Relaxed structures: Cmcm TiSi2(010) on Pm-3n Mo3Ge(100)

2 cells of TiSi2(010) on 1 of Mo3Ge(100), with [101] along [010]; the film is strained by −1.0% and −2.1% in the plane and +0.9% along its normal. The learned potential PET-MAD placed the film on the substrate, for up to three pairs of terminations. DFT then relaxed up to 6 Å on each side of the interface, with the rest of the substrate held and the rest of the film rigid, and the same atoms of each slab alone.

The interface (5 Ge, 15 Mo, 16 Si and 8 Ti atoms), relaxed in r2SCAN+rVV10:
44
Lattice="4.9318 0 0 0 4.9318 0 0 0 38.4" pbc="T T F"
Ge 2.466 2.467 7.133
Mo 3.692 0.001 7.345
Mo 1.244 4.929 7.348
Mo 0.002 2.466 8.138
Ge 0.002 0.001 9.622
Mo 2.467 1.24 9.562
Mo 2.467 3.697 9.563
Mo 0 2.466 10.696
Mo 1.233 0 11.979
Mo 3.699 0 11.979
Ge 2.466 2.466 11.979
Mo 4.929 2.461 13.194
Mo 2.464 1.23 14.428
Mo 2.459 3.701 14.446
Ge 4.925 4.923 14.44
Mo 0.002 2.451 15.647
Ge 2.488 2.402 16.922
Mo 1.22 4.928 16.873
Mo 3.685 4.915 16.896
Mo 0.062 2.409 18.095
Si 2.375 4.064 19.009
Ti 2.449 1.595 19.623
Ti 4.834 4.447 19.753
Si 4.889 1.912 20.505
Si 1.316 0.456 21.721
Si 3.405 3.268 21.658
Ti 3.683 0.706 22.559
Ti 1.062 3.016 22.574
Si 2.379 1.858 24.538
Si 2.37 4.326 24.54
Si 4.831 4.327 24.542
Si 4.839 1.865 24.57
Ti 1.136 0.626 26.563
Ti 3.602 3.092 26.563
Si 3.603 0.626 27.194
Si 1.137 3.091 27.194
Si 2.37 1.859 28.829
Si 4.835 4.325 28.829
Ti 4.836 1.858 29.333
Ti 2.37 4.324 29.333
Si 1.137 0.627 31.368
Si 3.606 0.625 31.378
Si 1.14 3.091 31.378
Si 3.603 3.093 31.368

The strained slab of Cmcm TiSi2(010) alone (16 Si and 8 Ti atoms), relaxed in r2SCAN+rVV10:
24
Lattice="4.9318 0 0 0 4.9318 0 0 0 25.6" pbc="T T F"
Si 2.353 4.31 6.516
Ti 2.352 1.844 6.957
Ti 4.819 4.31 6.957
Si 4.818 1.844 7.476
Si 1.245 0.486 8.857
Si 3.459 3.203 8.856
Ti 3.651 0.677 9.681
Ti 1.053 3.011 9.681
Si 2.352 1.844 11.658
Si 4.817 1.844 11.681
Si 2.352 4.31 11.662
Si 4.817 4.31 11.658
Ti 1.119 0.612 13.689
Ti 3.585 3.077 13.689
Si 3.585 0.611 14.32
Si 1.119 3.076 14.32
Si 2.352 1.844 15.954
Si 4.818 4.31 15.954
Ti 4.819 1.843 16.458
Ti 2.353 4.309 16.458
Si 1.119 0.612 18.494
Si 3.588 0.61 18.503
Si 1.122 3.075 18.503
Si 3.585 3.078 18.494

The interface (5 Ge, 15 Mo, 16 Si and 8 Ti atoms), relaxed in r2SCAN+rVV10:
44
Lattice="4.9318 0 0 0 4.9318 0 0 0 38.4" pbc="T T F"
Mo 0.004 2.466 6.852
Ge 4.928 0.002 7.567
Mo 2.466 1.224 8.041
Mo 2.464 3.707 8.036
Mo 0.002 2.467 9.161
Mo 1.209 0.001 10.354
Mo 3.724 0 10.351
Ge 2.469 2.468 10.426
Mo 0.002 2.465 11.638
Ge 0 0 12.844
Mo 2.466 1.233 12.844
Mo 2.466 3.699 12.844
Mo 0.006 2.466 14.128
Mo 3.696 0 15.248
Mo 1.244 0 15.257
Ge 2.473 2.466 15.276
Mo 0.001 2.464 16.708
Ge 4.893 4.931 17.643
Mo 2.469 1.219 17.658
Mo 2.469 3.709 17.659
Si 4.013 2.464 19.255
Si 1.348 4.93 19.651
Ti 1.428 2.465 20.245
Ti 3.819 4.929 20.244
Si 0.163 1.237 22.217
Si 2.638 1.236 22.224
Si 0.163 3.692 22.219
Si 2.638 3.693 22.22
Ti 1.405 4.931 24.242
Ti 3.872 2.465 24.254
Si 1.405 2.465 24.837
Si 3.871 4.931 24.837
Si 2.639 1.233 26.435
Si 0.173 3.699 26.435
Ti 0.173 1.232 27.014
Ti 2.639 3.698 27.014
Si 1.407 0.002 29.021
Si 3.873 0.004 29.029
Si 1.407 2.47 29.029
Si 3.873 2.468 29.021
Ti 2.635 1.233 30.993
Ti 0.169 3.699 30.993
Si 0.17 1.232 31.625
Si 2.635 3.698 31.625

The strained slab of Cmcm TiSi2(010) alone (16 Si and 8 Ti atoms), relaxed in r2SCAN+rVV10:
24
Lattice="4.9318 0 0 0 4.9318 0 0 0 25.6" pbc="T T F"
Si 1.423 0.005 6.861
Si 3.889 2.47 6.86
Ti 3.889 0.005 7.415
Ti 1.423 2.471 7.416
Si 0.191 1.237 9.39
Si 2.656 1.238 9.387
Si 0.19 3.704 9.387
Si 2.657 3.703 9.39
Ti 1.425 0.003 11.4
Ti 3.89 2.469 11.4
Si 3.89 0.003 12.007
Si 1.425 2.469 12.007
Si 2.658 1.237 13.605
Si 0.192 3.703 13.605
Ti 0.192 1.236 14.184
Ti 2.658 3.702 14.184
Si 1.427 0.006 16.191
Si 3.892 0.008 16.199
Si 1.426 2.474 16.199
Si 3.893 2.472 16.191
Ti 2.654 1.237 18.163
Ti 0.188 3.703 18.163
Si 0.189 1.236 18.795
Si 2.655 3.702 18.795

The interface (5 Ge, 15 Mo, 16 Si and 8 Ti atoms), relaxed in r2SCAN+rVV10:
44
Lattice="4.9318 0 0 0 4.9318 0 0 0 38.4" pbc="T T F"
Ge 2.466 2.467 7.244
Mo 3.692 0.001 7.456
Mo 1.244 4.929 7.46
Mo 0.002 2.466 8.25
Ge 0.002 0.001 9.734
Mo 2.467 1.24 9.674
Mo 2.467 3.697 9.675
Mo 0 2.466 10.808
Mo 1.233 0 12.091
Mo 3.699 0 12.091
Ge 2.466 2.466 12.091
Mo 4.931 2.466 13.277
Ge 4.931 0.001 14.592
Mo 2.465 1.228 14.556
Mo 2.465 3.706 14.556
Mo 0 2.467 15.704
Ge 2.465 2.467 17.003
Mo 1.254 0.006 17.095
Mo 3.676 4.929 17.09
Mo 4.93 2.468 18.14
Si 1.234 1.175 19.805
Si 3.698 1.182 19.815
Si 1.23 3.755 19.814
Si 3.694 3.762 19.805
Ti 2.464 2.469 21.784
Ti 4.93 0.003 21.862
Si 4.929 2.469 22.348
Si 2.464 0.003 22.466
Si 1.215 1.252 24.023
Si 3.712 3.686 24.023
Ti 3.697 1.236 24.624
Ti 1.231 3.702 24.624
Si 2.464 0.004 26.613
Si 4.931 0.003 26.618
Si 2.465 2.469 26.618
Si 4.93 2.47 26.613
Ti 1.229 1.235 28.573
Ti 3.695 3.701 28.573
Si 3.696 1.234 29.298
Si 1.23 3.7 29.298
Si 4.925 0.001 31.058
Si 2.459 2.467 31.058
Ti 2.46 0 31.224
Ti 4.926 2.466 31.224

The strained slab of Cmcm TiSi2(010) alone (16 Si and 8 Ti atoms), relaxed in r2SCAN+rVV10:
24
Lattice="4.9318 0 0 0 4.9318 0 0 0 25.6" pbc="T T F"
Si 1.23 1.237 7
Si 3.696 3.703 7.002
Si 3.695 1.237 7.058
Si 1.23 3.703 7.057
Ti 4.928 0.004 9.145
Ti 2.462 2.47 9.145
Si 2.462 0.004 9.58
Si 4.928 2.47 9.579
Si 1.229 1.237 11.247
Si 3.695 3.703 11.247
Ti 3.695 1.237 11.907
Ti 1.229 3.703 11.907
Si 2.463 0.005 13.895
Si 4.929 0.004 13.9
Si 2.463 2.47 13.9
Si 4.929 2.471 13.895
Ti 1.228 1.236 15.855
Ti 3.693 3.702 15.855
Si 3.694 1.235 16.58
Si 1.228 3.701 16.58
Si 4.923 0.002 18.34
Si 2.457 2.468 18.34
Ti 2.459 0.001 18.506
Ti 4.925 2.467 18.506
